Relaxed structures: Cd(0001) on Na2O(111) (antifluorite structure)

The metal film is strained to fit the substrate, and the learned potential PET-MAD placed it. DFT then relaxed the substrate's upper half and the film's two nearest planes, with the rest of the film rigid.

The substrate's slab alone (42 Na and 21 O atoms), relaxed in r2SCAN+rVV10:
63
Lattice="-9.6836 3.3545 0 -7.7469 -6.709 0 0 0 30.4828" pbc="T T F"
Na -11.622 -4.474 5.5
Na -7.748 -4.474 5.5
Na -13.558 -1.12 5.5
Na -9.685 -1.12 5.5
Na -5.812 -1.12 5.5
Na -1.938 -1.12 5.5
Na -7.748 2.235 5.5
O -9.685 -5.593 6.307
O -15.495 -2.238 6.307
O -11.622 -2.238 6.307
O -7.748 -2.238 6.307
O -3.875 -2.238 6.307
O -9.685 1.116 6.307
O -5.812 1.116 6.307
Na -13.558 -3.356 7.095
Na -9.685 -3.356 7.095
Na -5.812 -3.356 7.095
Na -11.622 -0.002 7.095
Na -7.748 -0.002 7.095
Na -3.875 -0.002 7.095
Na -0.002 -0.002 7.095
Na -9.684 -5.591 8.681
Na -15.494 -2.237 8.681
Na -11.62 -2.237 8.681
Na -7.747 -2.237 8.681
Na -3.874 -2.237 8.681
Na -9.684 1.118 8.681
Na -5.81 1.118 8.681
O -13.557 -3.355 9.472
O -9.684 -3.355 9.472
O -5.81 -3.355 9.472
O -11.62 0 9.472
O -7.747 0 9.472
O -3.873 0 9.472
O 0 0 9.472
Na -11.621 -4.473 10.263
Na -7.747 -4.473 10.263
Na -13.557 -1.119 10.263
Na -9.684 -1.119 10.263
Na -5.811 -1.119 10.263
Na -1.937 -1.119 10.263
Na -7.747 2.236 10.263
Na -13.559 -3.356 11.848
Na -9.685 -3.356 11.848
Na -5.812 -3.356 11.848
Na -11.622 -0.001 11.848
Na -7.748 -0.001 11.848
Na -3.875 -0.001 11.848
Na -0.002 -0.001 11.848
O -11.622 -4.475 12.636
O -7.749 -4.475 12.636
O -13.559 -1.12 12.636
O -9.685 -1.12 12.636
O -5.812 -1.12 12.636
O -1.938 -1.12 12.636
O -7.749 2.234 12.636
Na -9.687 -5.593 13.443
Na -15.497 -2.238 13.443
Na -11.623 -2.238 13.443
Na -7.75 -2.238 13.443
Na -3.876 -2.238 13.443
Na -9.687 1.116 13.443
Na -5.813 1.116 13.443

The strained film alone (48 Cd atoms), relaxed in r2SCAN+rVV10:
48
Lattice="-9.6836 3.3545 0 -7.7469 -6.709 0 0 0 30.4828" pbc="T T F"
Cd -11.034 -5.418 15.699
Cd -8.129 -4.859 15.699
Cd -5.224 -4.3 15.699
Cd -15.876 -3.741 15.699
Cd -12.971 -3.182 15.699
Cd -10.066 -2.622 15.699
Cd -7.161 -2.063 15.699
Cd -4.256 -1.504 15.699
Cd -1.351 -0.945 15.699
Cd -12.003 -0.386 15.699
Cd -9.098 0.173 15.699
Cd -6.193 0.732 15.699
Cd -9.42 -5.981 18.506
Cd -6.515 -5.421 18.506
Cd -14.262 -4.303 18.506
Cd -11.357 -3.744 18.506
Cd -8.452 -3.185 18.506
Cd -5.547 -2.626 18.506
Cd -2.641 -2.067 18.506
Cd -13.293 -1.508 18.506
Cd -10.388 -0.949 18.506
Cd -7.483 -0.39 18.506
Cd -4.578 0.169 18.506
Cd -9.42 1.847 18.506
Cd -11.032 -5.419 21.25
Cd -8.127 -4.86 21.25
Cd -5.222 -4.301 21.25
Cd -15.874 -3.742 21.25
Cd -12.969 -3.183 21.25
Cd -10.064 -2.623 21.25
Cd -7.159 -2.064 21.25
Cd -4.253 -1.505 21.25
Cd -1.348 -0.946 21.25
Cd -12 -0.387 21.25
Cd -9.095 0.172 21.25
Cd -6.19 0.731 21.25
Cd -9.418 -5.978 24.036
Cd -6.513 -5.419 24.036
Cd -14.26 -4.301 24.036
Cd -11.355 -3.742 24.036
Cd -8.45 -3.182 24.036
Cd -5.545 -2.623 24.036
Cd -2.64 -2.064 24.036
Cd -13.291 -1.505 24.036
Cd -10.386 -0.946 24.036
Cd -7.481 -0.387 24.036
Cd -4.576 0.172 24.036
Cd -9.418 1.849 24.036
